Relaxed point defects in Al2BeSiN4 (Pmn21)

Each is one defect in a periodic cell, named by the atoms that it adds and removes. Nearby atoms may have rearranged, and its site needn't be the most stable one. Unless it was free, the lattice is the bulk crystal's, which may come from another functional.

Be in place of one N atom (Al32Be17N63Si16, charge -2, atomic moments summing to 0.6 μB), loosely relaxed in r2SCAN:
128
Lattice="-5.999 0 9.6468 5.999 0 9.6468 -5.999 10.3764 0" pbc="T T T"
N -2.996 4.37 1.753
N -6.077 9.526 1.787
N -1.58 1.646 1.889
N -4.543 6.875 1.895
Si -0.087 0.814 2.436
Al -1.47 3.455 2.389
Be -3.002 6.012 2.425
Al -4.521 8.733 2.402
N -0.123 0.72 4.24
N -3.028 0.763 4.209
N -6.003 6.007 4.166
N -2.998 5.958 4.2
N -4.461 3.512 4.287
N -1.541 3.506 4.288
N -7.571 8.675 4.304
N -4.45 8.7 4.299
Al 1.478 1.715 4.432
Al -1.531 1.691 4.833
Si -2.992 4.335 4.814
Al -4.496 6.892 4.797
Al -1.504 6.882 4.821
Si -2.987 9.517 4.846
Be 0.006 4.382 4.869
Be -6.039 9.547 4.872
N 1.461 1.664 6.624
N -6.011 4.425 6.598
N -2.996 4.376 6.559
N -0.019 4.422 6.644
N -9.009 9.547 6.571
N -3.004 9.536 6.587
N -6.01 9.587 6.634
N -4.552 1.682 6.689
N -1.472 1.685 6.713
N -7.46 6.868 6.717
N -4.545 6.861 6.694
N -1.458 6.864 6.711
Be -2.987 0.815 7.241
Be 2.964 0.832 7.208
Si 0.019 0.86 7.197
Al -4.507 3.499 7.193
Al -1.509 3.484 7.242
Al 1.497 3.456 7.165
Si -6.001 6.038 7.239
Be -3.004 6.014 7.249
Al -7.504 8.681 7.237
Al -4.512 8.671 7.227
Al -1.499 8.676 7.232
Si -0.004 6.034 7.257
N -2.986 0.746 8.951
N -0.002 0.824 8.966
N 2.993 0.765 9.006
N -4.472 3.57 9.045
N -9.002 5.961 9.041
N -6.004 6.014 8.984
N -3.003 5.978 9.01
N -0.003 6.01 9.004
N -7.534 3.504 9.13
N -1.563 3.513 9.134
N 1.54 3.509 9.098
N -10.457 8.698 9.126
N -7.543 8.694 9.121
N -4.469 8.697 9.115
N -1.555 8.691 9.111
Al -4.503 1.723 9.618
Al -1.531 1.687 9.636
Al 1.502 1.698 9.616
Al -7.504 6.89 9.642
Al -4.501 6.89 9.639
Al -1.511 6.89 9.645
Si -9.001 9.546 9.65
Si -3.007 9.528 9.644
Al 4.504 1.678 9.65
Si 2.999 4.331 9.651
Be -5.979 4.36 9.667
Si -3.027 4.355 9.656
Be -0.01 4.356 9.667
Al 1.501 6.894 9.655
Be -6.003 9.561 9.651
Be -0.013 9.564 9.683
N -5.999 4.442 11.436
N -0.008 4.41 11.445
N -2.979 4.491 11.392
N -8.962 9.541 11.398
N -3.021 9.544 11.395
N -5.991 9.6 11.44
N -1.351 1.67 11.52
N 1.493 1.668 11.518
N -7.461 6.862 11.53
N -4.551 6.875 11.531
N -1.466 6.858 11.533
Be -4.387 1.614 11.661
Al -1.552 3.473 12.031
Al 1.497 3.481 12.037
Al -4.509 8.669 12.048
Si 0.057 0.845 12.06
Be 2.984 0.832 12.065
Al -4.456 3.567 12.108
Si -6.006 6.039 12.067
Be -2.981 6.042 12.078
Si -0.006 6.035 12.062
Al -1.533 8.649 12.064
Al -7.484 8.659 12.054
Be -2.716 0.778 12.153
N 0.014 0.814 13.808
N -6.006 6.021 13.816
N -2.91 0.729 13.889
N -1.561 3.52 13.936
N -2.991 5.986 13.869
N -7.531 8.679 13.946
N -4.472 8.696 13.938
N -4.487 3.644 14.044
Al -1.489 1.711 14.473
Al 1.5 1.7 14.459
Si -3.003 4.371 14.511
Be -0.017 4.369 14.475
Al -4.5 6.889 14.469
Al -1.502 6.89 14.476
Be -6.002 9.546 14.484
Si -3.013 9.524 14.475
N -6.004 9.597 16.246
N -1.458 1.691 16.344
N -2.979 4.39 16.26
N -4.547 6.866 16.364
Si -0.012 0.846 16.87
Al -1.49 3.486 16.89
Be -3 6.01 16.921
Al -4.511 8.681 16.883
N -0.024 0.795 18.587

Be in place of one Al atom (Al31Be17N64Si16, charge -1), loosely relaxed in r2SCAN:
128
Lattice="-5.999 0 9.6468 5.999 0 9.6468 -5.999 10.3764 0" pbc="T T T"
N -2.999 4.371 1.752
N -6 9.598 1.789
N -1.456 1.674 1.88
N -4.54 6.862 1.885
Si 0.029 0.855 2.385
Al -1.495 3.482 2.397
Be -2.999 6.009 2.428
Al -4.503 8.68 2.395
N -2.998 0.768 4.196
N 0.003 0.815 4.152
N -5.999 6.003 4.165
N -3 5.956 4.207
N -4.459 3.512 4.285
N -1.545 3.508 4.293
N -7.542 8.697 4.292
N -4.458 8.696 4.292
Al -1.499 1.693 4.807
Al 1.502 1.698 4.801
Si -3.004 4.334 4.834
Be 0.002 4.359 4.831
Al -4.496 6.886 4.814
Al -1.504 6.887 4.813
Si -3.001 9.529 4.825
Be -5.999 9.559 4.833
N -5.99 4.411 6.623
N -3.008 4.363 6.582
N 0 4.416 6.613
N -9.001 9.558 6.576
N -6 9.605 6.613
N -2.998 9.558 6.575
N -4.535 1.676 6.684
N -1.457 1.676 6.702
N 1.46 1.675 6.703
N -7.455 6.864 6.706
N -4.541 6.865 6.705
N -1.458 6.865 6.706
Si -0.004 0.85 7.24
Al -1.499 3.484 7.226
Al 1.497 3.485 7.222
Si -5.996 6.031 7.244
Si -0.001 6.035 7.238
Al -7.499 8.682 7.229
Al -4.502 8.678 7.223
Al -1.492 8.682 7.227
Be -3.033 0.837 7.289
Be 3.013 0.825 7.255
Al -4.501 3.457 7.278
Be -3.005 6.001 7.258
N -5.934 0.846 9.013
N -3.063 0.804 9.042
N -0.012 0.822 8.988
N 3.012 0.776 9.03
N -3.006 5.946 9.029
N -8.999 5.96 9.025
N -6.001 6.005 8.99
N -0.001 6.002 8.986
N -7.542 3.514 9.115
N -1.54 3.514 9.115
N 1.541 3.513 9.114
N -10.46 8.692 9.116
N -7.555 8.713 9.118
N -4.459 8.702 9.116
N -1.543 8.697 9.116
N -4.466 3.458 9.153
Al -1.553 1.697 9.629
Al 1.502 1.699 9.631
Al 4.545 1.699 9.63
Si -3.025 4.308 9.65
Si 3.003 4.338 9.649
Al -7.505 6.896 9.634
Al -4.496 6.885 9.634
Al -1.508 6.882 9.633
Al 1.502 6.889 9.637
Si -2.995 9.532 9.648
Si -9.027 9.571 9.648
Be -4.498 1.682 9.656
Be -5.974 4.33 9.663
Be -0.011 4.357 9.66
Be -6.013 9.558 9.66
Be 0.032 9.595 9.661
N -6.001 4.415 11.442
N -2.997 4.373 11.403
N -0.001 4.415 11.439
N -9.002 9.56 11.401
N -6.001 9.605 11.436
N -3.001 9.557 11.397
N -4.53 1.661 11.484
N -1.46 1.676 11.524
N 1.458 1.674 11.524
N -7.457 6.864 11.529
N -4.541 6.865 11.527
N -1.458 6.863 11.528
Be -3.031 0.837 12.044
Al -4.501 3.451 11.999
Al -1.5 3.482 12.044
Al 1.497 3.485 12.041
Al -7.501 8.681 12.041
Al -4.504 8.678 12.045
Al -1.494 8.679 12.043
Be 3.011 0.825 12.068
Si -0.006 0.85 12.057
Si -5.997 6.03 12.062
Be -3.001 6.002 12.072
Si -0.001 6.033 12.062
N 0.001 0.815 13.806
N -6 6.005 13.812
N -2.997 0.771 13.854
N -4.459 3.508 13.925
N -1.538 3.509 13.942
N -2.998 5.959 13.851
N -7.541 8.698 13.94
N -4.458 8.699 13.939
Al -1.498 1.694 14.467
Al 1.504 1.699 14.456
Si -3.003 4.334 14.465
Be 0.005 4.357 14.494
Al -4.496 6.888 14.457
Al -1.503 6.887 14.461
Si -3 9.53 14.477
Be -5.998 9.559 14.494
N -3 4.367 16.217
N -5.996 9.611 16.269
N -1.447 1.674 16.361
N -4.54 6.863 16.35
Si 0.03 0.857 16.926
Al -1.493 3.485 16.873
Be -2.999 6.009 16.897
Al -4.504 8.678 16.876

Be in place of one Si atom (Al32Be17N64Si15, charge -1, atomic moments summing to 0.7 μB), loosely relaxed in r2SCAN:
128
Lattice="-5.999 0 9.6468 5.999 0 9.6468 -5.999 10.3764 0" pbc="T T T"
N -3.001 4.381 1.755
N -6.001 9.583 1.787
N -1.506 1.678 1.921
N -4.536 6.862 1.889
Be -0.003 0.832 2.214
Al -1.495 3.46 2.392
Be -3.006 6.012 2.425
Al -4.527 8.708 2.388
N -3.018 0.764 4.207
N -6.001 6 4.165
N -3.001 5.961 4.205
N -0.001 0.781 4.335
N -4.46 3.51 4.291
N -1.545 3.527 4.295
N -7.551 8.691 4.294
N -4.45 8.692 4.293
Al -1.534 1.712 4.767
Al 1.532 1.712 4.768
Si -3.004 4.344 4.827
Be -0.002 4.364 4.834
Al -4.497 6.887 4.805
Al -1.503 6.889 4.811
Be -6 9.521 4.812
Si -3 9.527 4.827
N -6 4.412 6.621
N -3.007 4.37 6.577
N -0.002 4.419 6.614
N -9.002 9.555 6.576
N -6 9.6 6.619
N -2.998 9.554 6.575
N -4.545 1.674 6.705
N -1.463 1.676 6.689
N 1.462 1.677 6.69
N -7.456 6.86 6.701
N -4.544 6.86 6.701
N -1.459 6.862 6.703
Be -3.008 0.821 7.249
Be 3.006 0.821 7.25
Si -0.001 0.851 7.219
Al -4.504 3.479 7.237
Al -1.499 3.487 7.216
Al 1.496 3.487 7.216
Si -6 6.032 7.24
Si -0.001 6.036 7.243
Al -7.5 8.673 7.218
Al -4.5 8.673 7.218
Al -1.497 8.676 7.229
Be -3.003 6.008 7.253
N -6 0.822 9.002
N -3.002 0.77 9.026
N -0.002 0.823 8.971
N 2.999 0.769 9.026
N -8.998 5.958 9.026
N -6.001 6.006 8.988
N -3.004 5.958 9.026
N -0.002 6.008 8.991
N -7.541 3.508 9.125
N -4.462 3.507 9.125
N -1.547 3.513 9.11
N 1.542 3.513 9.111
N -10.446 8.694 9.113
N -7.537 8.7 9.11
N -4.465 8.7 9.11
N -1.555 8.694 9.113
Al -1.507 1.699 9.636
Al 1.503 1.699 9.635
Al -7.503 6.89 9.636
Al -4.498 6.89 9.636
Al -1.508 6.891 9.645
Al 1.504 6.892 9.645
Al -4.499 1.689 9.7
Al 4.496 1.689 9.698
Si -3.006 4.338 9.657
Si 3.002 4.339 9.656
Be -6.001 4.359 9.673
Be -0.002 4.365 9.662
Si -8.998 9.528 9.655
Si -3.003 9.527 9.655
Be -6.001 9.557 9.655
Be -0.002 9.562 9.712
N -6.001 4.417 11.44
N -3.002 4.38 11.402
N -0.002 4.42 11.437
N -8.992 9.554 11.396
N -6.001 9.606 11.433
N -3.008 9.552 11.397
N -1.449 1.681 11.522
N 1.447 1.681 11.522
N -7.455 6.866 11.527
N -4.546 6.866 11.527
N -1.467 6.862 11.535
N -4.495 1.678 11.569
Al -4.508 3.461 12.04
Al -1.501 3.486 12.041
Al 1.497 3.486 12.04
Al -7.498 8.68 12.046
Al -4.503 8.68 12.047
Al -1.475 8.707 12.037
Be -3.046 0.839 12.064
Be 3.043 0.839 12.063
Si -0.001 0.85 12.056
Si -6 6.031 12.062
Be -2.997 6.012 12.072
Si -0.002 6.042 12.059
N -0.001 0.812 13.808
N -6.001 6.006 13.812
N -2.982 0.765 13.854
N -4.457 3.527 13.943
N -1.542 3.511 13.939
N -3 5.961 13.852
N -7.539 8.698 13.941
N -4.462 8.698 13.942
Al -1.496 1.696 14.46
Al 1.495 1.695 14.459
Si -2.998 4.344 14.475
Be -0.001 4.362 14.487
Al -4.499 6.889 14.457
Al -1.505 6.887 14.452
Si -3.002 9.527 14.474
Be -6.001 9.552 14.487
N -2.994 4.37 16.225
N -6 9.606 16.266
N -1.455 1.674 16.352
N -4.542 6.863 16.35
Si -0.001 0.847 16.905
Al -1.497 3.479 16.885
Be -2.999 6.009 16.901
Al -4.504 8.676 16.876

Al in place of one N atom (Al33Be16N63Si16, charge +2), loosely relaxed in r2SCAN:
128
Lattice="-5.999 0 9.6468 5.999 0 9.6468 -5.999 10.3764 0" pbc="T T T"
N -6.002 9.503 1.572
N -2.979 4.382 1.743
N -1.45 1.672 1.852
N -4.526 6.855 1.864
Si -0.004 0.723 2.302
Al -4.515 8.677 2.304
Al -1.48 3.475 2.386
Be -2.97 6.008 2.398
N -6.001 6.028 4.123
N -2.914 0.816 4.214
N -2.965 5.972 4.175
N -4.48 8.746 4.24
N -4.445 3.545 4.283
N -1.514 3.534 4.29
N -7.511 8.741 4.254
Al -5.995 9.97 4.486
Al -4.453 6.877 4.675
Si -2.981 4.356 4.811
Be -0.001 4.393 4.835
Al -1.49 6.918 4.79
Si -2.997 9.573 4.817
Al -1.434 1.777 4.923
Al 1.435 1.776 4.925
Be -6.016 8.041 6.04
N -2.993 4.419 6.567
N 0.001 4.433 6.619
N -5.999 4.469 6.588
N -7.332 7.054 6.582
N -4.704 7.065 6.569
N -9.021 9.612 6.559
N -2.984 9.607 6.56
N -4.539 1.715 6.682
N -1.452 6.882 6.688
N -6.006 9.562 6.665
N -1.506 1.714 6.803
N 1.503 1.714 6.806
Si -0.002 0.899 7.227
Al -4.504 3.519 7.205
Si -6.005 6.052 7.234
Si 0.006 6.051 7.231
Al -1.486 8.704 7.194
Be -3.034 0.881 7.27
Be 3.029 0.879 7.27
Al -1.497 3.524 7.262
Al 1.501 3.528 7.262
Be -2.826 5.968 7.274
Al -4.389 8.777 7.349
Al -7.624 8.781 7.36
N -6.001 0.829 8.942
N -3.012 0.786 9.03
N 0 0.816 8.984
N 3.012 0.785 9.029
N -8.986 5.977 8.99
N -5.999 6.043 8.956
N -3.007 5.974 8.99
N 0.002 6.023 8.976
N -7.53 3.536 9.093
N -4.469 3.535 9.093
N -1.543 3.537 9.137
N 1.544 3.539 9.137
N -10.433 8.699 9.068
N -1.567 8.698 9.069
N -7.554 8.72 9.178
N -4.445 8.718 9.17
Be -0.002 9.531 9.541
Al -4.513 1.718 9.612
Al -1.508 1.711 9.634
Al 1.508 1.712 9.632
Al 4.51 1.72 9.611
Si -3.013 4.347 9.648
Si 3.013 4.351 9.646
Al -4.494 6.898 9.646
Al -1.505 6.9 9.614
Al 1.509 6.901 9.611
Be -6 4.37 9.65
Be 0.001 4.376 9.667
Al -7.503 6.9 9.651
Si -9.026 9.56 9.67
Be -5.998 9.585 9.696
Si -2.975 9.558 9.667
N -6 4.43 11.422
N -3.022 4.379 11.39
N 0 4.419 11.427
N -9.01 9.582 11.406
N -5.997 9.625 11.445
N -2.987 9.58 11.405
N -4.554 1.669 11.5
N -1.467 1.687 11.533
N 1.468 1.687 11.532
N -7.456 6.878 11.526
N -4.543 6.877 11.521
N -1.475 6.856 11.512
Al -4.522 3.473 12.034
Al -1.508 3.502 12.029
Al 1.507 3.502 12.028
Be -3.033 6.006 12.043
Si -0.001 6.034 12.017
Al -7.498 8.699 12.03
Al -4.498 8.697 12.031
Al -1.487 8.676 11.958
Be -3.043 0.853 12.068
Si 0 0.871 12.061
Be 3.042 0.853 12.066
Si -5.999 6.042 12.057
N 0 0.847 13.811
N -6 6.029 13.804
N -3.04 5.966 13.818
N -3.085 0.815 13.86
N -4.487 3.532 13.938
N -1.555 3.542 13.929
N -7.558 8.733 13.927
N -4.441 8.734 13.928
Al -1.555 6.869 14.318
Al -1.527 1.728 14.438
Al 1.526 1.73 14.437
Al -4.511 6.919 14.435
Si -3.02 4.352 14.457
Be -0.002 4.38 14.46
Be -6.002 9.594 14.473
Si -3.002 9.572 14.463
N -3.004 4.42 16.211
N -6.001 9.633 16.233
N -1.462 1.714 16.33
N -4.542 6.886 16.331
Al -4.517 8.705 16.841
Si -0.001 0.884 16.851
Al -1.497 3.517 16.851
Be -3.136 5.991 16.907

Al in place of one N atom (Al33Be16N63Si16, charge +4), loosely relaxed in r2SCAN:
128
Lattice="-5.999 0 9.6468 5.999 0 9.6468 -5.999 10.3764 0" pbc="T T T"
N -3.026 4.381 1.743
N -6.019 9.612 1.773
N -1.464 1.7 1.869
N -4.565 6.86 1.857
Si -0.134 0.797 2.445
Al -1.527 3.516 2.392
Be -3.042 6.003 2.405
Al -4.561 8.629 2.382
N -6.03 6.016 4.145
N -3.032 0.787 4.202
N 0.006 0.835 4.16
N -3.031 5.981 4.179
N -4.494 3.517 4.286
N -1.565 3.528 4.28
N -7.557 8.719 4.284
N -4.539 8.695 4.275
Al -1.533 1.732 4.816
Al 1.48 1.731 4.839
Si -3.025 4.36 4.811
Be -0.058 4.385 4.832
Al -4.539 6.867 4.815
Al -1.531 6.882 4.79
Be -6.054 9.527 4.85
Si -3.156 9.453 4.902
N -6.039 4.436 6.592
N -3.024 4.396 6.554
N -0.021 4.432 6.58
N -9.021 9.576 6.581
N -6.023 9.611 6.609
N -3.045 9.555 6.593
N -4.58 1.692 6.727
N -1.478 1.686 6.706
N 1.451 1.682 6.695
N -7.488 6.877 6.697
N -4.568 6.877 6.698
N -1.483 6.894 6.668
Be -2.988 0.824 7.21
Si -0.015 0.85 7.227
Al -4.535 3.545 7.179
Al -1.518 3.52 7.193
Al 1.47 3.515 7.216
Be -3.029 6.035 7.233
Si -6.028 6.052 7.227
Si -0.027 6.05 7.216
Al -7.517 8.676 7.215
Al -1.527 8.672 7.244
Be 2.959 0.843 7.272
Al -4.552 8.666 7.261
N -6.04 0.808 8.985
N -0.006 0.821 8.977
N 2.98 0.78 9.019
N -9.035 5.961 8.999
N -6.018 6.004 8.972
N -3.026 5.981 9.005
N -0.035 6.014 8.96
N -3.005 0.778 9.057
N -7.563 3.527 9.128
N -4.487 3.543 9.098
N -1.564 3.537 9.083
N 1.514 3.525 9.1
N -10.498 8.705 9.1
N -7.564 8.699 9.125
N -4.497 8.716 9.138
N -1.569 8.715 9.121
Al -4.524 1.737 9.335
Al -1.487 1.747 9.548
Al 1.498 1.725 9.598
Al 4.464 1.719 9.619
Be -6.039 4.382 9.645
Si -3.011 4.369 9.613
Be -0.014 4.388 9.633
Si 2.966 4.354 9.644
Al -7.532 6.858 9.585
Al -4.523 6.893 9.626
Al -1.528 6.894 9.621
Al 1.468 6.879 9.608
Si -9.039 9.499 9.593
Be -0.038 9.544 9.644
Be -6.019 9.562 9.632
Si -3.029 9.542 9.652
N -6.022 4.414 11.416
N -3.014 4.379 11.365
N -0.009 4.437 11.408
N -9.059 9.531 11.361
N -3.032 9.583 11.404
N -1.447 1.729 11.474
N 1.467 1.7 11.512
N -7.49 6.819 11.487
N -4.569 6.876 11.52
N -1.487 6.873 11.514
N -6.051 9.63 11.461
Al -3.126 0.937 11.887
Al -7.535 8.587 11.878
Si 0.035 0.9 11.96
Al 1.477 3.522 12.036
Al -4.52 3.6 12.045
Al -1.495 3.561 12.017
Si -6.017 6.04 12.044
Si -0.026 6.047 12.046
Al -4.525 8.678 12.038
Al -1.545 8.668 12.037
Be 2.963 0.821 12.077
Be -3.023 6.053 12.065
Be -7.431 10.313 13.536
N -2.915 0.741 13.843
N -0.099 0.82 13.787
N -6.028 6.023 13.788
N -3.029 5.986 13.826
N -4.451 3.496 13.904
N -1.559 3.576 13.902
N -4.469 8.716 13.943
N -7.619 8.762 13.864
Al 1.491 1.726 14.467
Si -3.018 4.385 14.461
Be -0.017 4.41 14.473
Al -4.52 6.887 14.453
Al -1.527 6.899 14.452
Si -3 9.542 14.478
Al -1.502 1.902 14.57
Be -5.814 9.5 14.6
N -3.026 4.38 16.198
N -4.565 6.874 16.333
N -6.023 9.611 16.261
N -1.492 1.709 16.384
Si -0.045 0.852 16.882
Al -1.529 3.543 16.907
Be -3.033 6.026 16.88
Al -4.518 8.664 16.868

Al in place of one N atom (Al33Be16N63Si16, charge +6), loosely relaxed in r2SCAN:
128
Lattice="-5.999 0 9.6468 5.999 0 9.6468 -5.999 10.3764 0" pbc="T T T"
N -3.029 4.388 1.746
N -6.046 9.601 1.77
N -1.495 1.716 1.857
N -4.575 6.865 1.853
Al -1.534 3.533 2.394
Be -3.058 6.009 2.402
Al -4.582 8.62 2.392
Si -0.435 0.644 2.54
N -0.003 0.842 4.146
N -6.035 6.014 4.139
N -3.019 0.792 4.221
N -3.038 5.986 4.173
N -4.493 3.511 4.309
N -1.562 3.537 4.281
N -7.548 8.717 4.271
N -4.555 8.697 4.275
Al 1.487 1.724 4.832
Al -1.539 1.764 4.85
Si -3.025 4.372 4.807
Al -4.548 6.861 4.817
Al -1.538 6.87 4.803
Be -0.098 4.402 4.851
Si -3.166 9.428 4.903
Be -6.049 9.49 4.875
N -3.01 4.409 6.546
N -0.017 4.431 6.575
N -6.062 4.452 6.577
N -9.016 9.576 6.585
N -6.025 9.611 6.608
N -3.048 9.554 6.587
N -1.473 1.689 6.722
N 1.45 1.679 6.678
N -7.501 6.884 6.694
N -4.574 6.878 6.697
N -1.484 6.887 6.673
N -4.582 1.703 6.813
Al -4.543 3.624 7.148
Be -2.918 0.797 7.186
Si -0.002 0.846 7.233
Al -1.514 3.534 7.202
Al 1.469 3.512 7.219
Be -3.027 6.045 7.234
Si -0.023 6.049 7.218
Si -6.042 6.065 7.224
Al -7.513 8.672 7.225
Al -1.534 8.658 7.242
Be 2.948 0.839 7.268
Al -4.555 8.663 7.267
Al -4.505 1.747 8.921
N 0.005 0.819 8.978
N 2.985 0.778 9.013
N -9.04 5.959 8.996
N -6.029 6.009 8.966
N -3.034 5.979 9
N -0.033 6.009 8.957
N -2.993 0.789 9.118
N -7.561 3.528 9.131
N -1.562 3.544 9.082
N 1.514 3.52 9.1
N -4.495 3.554 9.072
N -10.508 8.71 9.104
N -7.57 8.706 9.129
N -4.503 8.718 9.145
N -1.571 8.709 9.121
Al -1.464 1.763 9.536
Al 1.508 1.725 9.599
Al 4.469 1.722 9.601
Be -6.042 4.384 9.629
Si -3.019 4.363 9.59
Be -0.005 4.388 9.632
Si 2.962 4.355 9.645
Al -7.543 6.862 9.576
Al -4.531 6.892 9.615
Al -1.531 6.882 9.602
Al 1.464 6.875 9.607
Si -9.049 9.494 9.587
Si -3.03 9.542 9.645
Be -0.049 9.545 9.62
Be -6.02 9.563 9.629
N -3 4.369 11.345
N 0.007 4.432 11.406
N -6.053 4.452 11.403
N -9.076 9.503 11.358
N -3.032 9.582 11.409
N 1.484 1.697 11.522
N -1.38 1.756 11.468
N -7.52 6.834 11.479
N -1.492 6.842 11.5
N -4.576 6.87 11.518
N -6.058 9.63 11.478
Al -2.838 0.801 11.924
Al -7.533 8.582 11.903
Si 0.073 0.886 11.989
Al 1.486 3.522 12.049
Al -1.477 3.579 12.016
Si -0.018 6.036 12.042
Si -6.06 6.086 12.035
Al -1.582 8.601 12.026
Al -4.528 8.67 12.036
Be 2.893 0.814 12.089
Be -2.996 6.081 12.056
Al -4.522 3.938 12.152
Be -7.363 10.265 13.664
N -2.891 0.733 13.821
N -0.068 0.817 13.823
N -6.032 6.021 13.78
N -3.033 5.973 13.813
N -4.428 3.476 13.897
N -1.548 3.582 13.893
N -7.634 8.735 13.874
N -4.445 8.706 13.941
Al 1.51 1.735 14.512
Si -2.991 4.386 14.48
Be -0.021 4.418 14.469
Al -4.52 6.879 14.455
Al -1.527 6.892 14.455
Si -2.985 9.534 14.482
Al -1.486 1.921 14.567
Be -5.736 9.49 14.628
N -3.028 4.378 16.2
N -4.564 6.872 16.33
N -6.02 9.597 16.255
N -1.508 1.709 16.372
Si -0.102 0.823 16.873
Al -1.533 3.549 16.914
Be -3.039 6.029 16.884
Al -4.514 8.653 16.875
N -0.05 0.797 18.619

Al in place of one N atom (Al33Be16N63Si16, charge -2), loosely relaxed in r2SCAN:
128
Lattice="-5.999 0 9.6468 5.999 0 9.6468 -5.999 10.3764 0" pbc="T T T"
N -2.999 4.365 1.761
N -6.096 9.502 1.783
N -1.611 1.628 1.894
N -4.553 6.87 1.9
Al -1.453 3.445 2.378
Be -3.01 6.014 2.423
Al -4.517 8.741 2.401
Si -0.131 0.778 2.461
N -3.021 0.762 4.22
N -6.007 6.007 4.164
N -3 5.961 4.196
N -0.106 0.729 4.253
N -4.459 3.511 4.296
N -1.533 3.51 4.282
N -7.565 8.678 4.3
N -4.444 8.702 4.303
Al 1.503 1.71 4.506
Al -1.523 1.7 4.829
Si -2.983 4.34 4.802
Al -4.499 6.893 4.794
Al -1.509 6.88 4.831
Be -0.005 4.388 4.892
Be -6.024 9.549 4.876
Si -2.977 9.497 4.877
N -2.983 4.386 6.543
N 1.463 1.666 6.63
N -6.032 4.438 6.577
N -9.006 9.534 6.559
N -3.003 9.522 6.613
N -6.006 9.591 6.635
N -4.561 1.689 6.715
N -1.465 1.686 6.705
N -0.027 4.42 6.659
N -7.465 6.872 6.712
N -4.55 6.86 6.691
N -1.46 6.859 6.717
Al -4.514 3.544 7.131
Be -2.94 0.782 7.21
Be 2.966 0.828 7.219
Si 0.019 0.861 7.209
Al 1.494 3.461 7.175
Si -6.009 6.044 7.235
Al -7.499 8.679 7.232
Al -4.516 8.665 7.235
Al -1.497 8.665 7.243
Al -1.517 3.481 7.251
Be -3.004 6.017 7.252
Si -0.008 6.032 7.266
N -2.945 0.703 8.889
N -0.004 0.828 8.974
N 2.995 0.764 9.01
N -4.486 3.622 8.969
N -9.005 5.958 9.045
N -6.011 6.023 8.977
N -3.007 5.984 9.009
N -0.008 6.006 9.011
N -7.537 3.502 9.136
N -1.581 3.506 9.143
N 1.537 3.506 9.104
N -10.456 8.691 9.123
N -7.529 8.685 9.108
N -4.47 8.698 9.119
N -1.558 8.686 9.116
Al -4.494 1.742 9.3
Al 1.504 1.696 9.624
Al -7.509 6.891 9.643
Al -4.506 6.892 9.638
Si -8.988 9.523 9.641
Si -3.008 9.527 9.647
Al -1.546 1.676 9.659
Al 4.509 1.675 9.661
Si 2.993 4.329 9.661
Be -5.988 4.374 9.653
Si -3.047 4.358 9.653
Be -0.019 4.351 9.679
Al -1.517 6.886 9.65
Al 1.497 6.89 9.663
Be -6.001 9.557 9.651
Be -0.016 9.552 9.687
N -6.053 4.525 11.414
N -2.996 4.525 11.392
N -8.928 9.464 11.383
N -3.022 9.539 11.397
N -5.984 9.597 11.445
Al -4.236 1.662 11.526
N -1.32 1.655 11.538
N 1.503 1.666 11.524
N -0.025 4.398 11.453
N -7.482 6.878 11.53
N -4.562 6.889 11.532
N -1.471 6.851 11.536
Al -1.588 3.459 12.032
Al 1.491 3.478 12.041
Si 0.078 0.836 12.074
Be 2.971 0.827 12.068
Si -0.012 6.027 12.061
Si -6.035 6.089 12.068
Be -2.975 6.059 12.074
Al -7.465 8.647 12.066
Al -1.543 8.634 12.062
Al -4.506 8.673 12.051
Be -2.633 0.635 12.236
Al -4.544 3.766 12.187
N 0.028 0.812 13.825
N -6.01 6.03 13.82
N -1.573 3.523 13.939
N -2.993 5.988 13.873
N -4.467 8.693 13.938
N -2.883 0.706 13.957
N -7.523 8.672 13.956
N -4.496 3.661 14.094
Al -1.475 1.717 14.476
Al 1.51 1.7 14.471
Si -3 4.38 14.534
Be -0.035 4.378 14.467
Al -4.502 6.891 14.473
Al -1.503 6.893 14.474
Be -6 9.538 14.486
Si -3.01 9.518 14.47
N -6.006 9.586 16.236
N -1.464 1.697 16.344
N -2.978 4.395 16.278
N -4.553 6.862 16.367
Si -0.041 0.83 16.847
Al -1.491 3.488 16.898
Be -3.001 6.012 16.928
Al -4.509 8.676 16.882
N -0.051 0.769 18.556
